Relaxed crystal structures

Cs2Co5O10 (C2/m), relaxed in r2SCAN+U:
{"group": "C2/m", "cell": {"a": 9.61, "b": 5.632, "c": 10.756, "beta": 107.64}, "sites": [["Cs", "4i", 0.7873, 0, 0.3592], ["Co", "2b", 0, 0.5, 0], ["Co", "4e", 0.25, 0.25, 0], ["Co", "4i", 0.0654, 0, 0.1774], ["O", "4i", 0.1059, 0, 0.3425], ["O", "4i", 0.8562, 0, 0.0951], ["O", "8j", 0.1216, 0.27, 0.0972], ["O", "4i", 0.3652, 0, 0.0975]]}

Cs2CoSiO5 (R3m), relaxed in r2SCAN+U:
{"group": "R3m", "cell": {"a": 5.573, "c": 22.159}, "sites": [["Cs", "3a", 0, 0, 0.087], ["Cs", "3a", 0, 0, 0.889], ["Co", "3a", 0, 0, 0.299], ["Si", "3a", 0, 0, 0.6873], ["O", "3a", 0, 0, 0.2215], ["O", "3a", 0, 0, 0.7589], ["O", "9b", 0.5094, 0.4906, -0.0071]]}
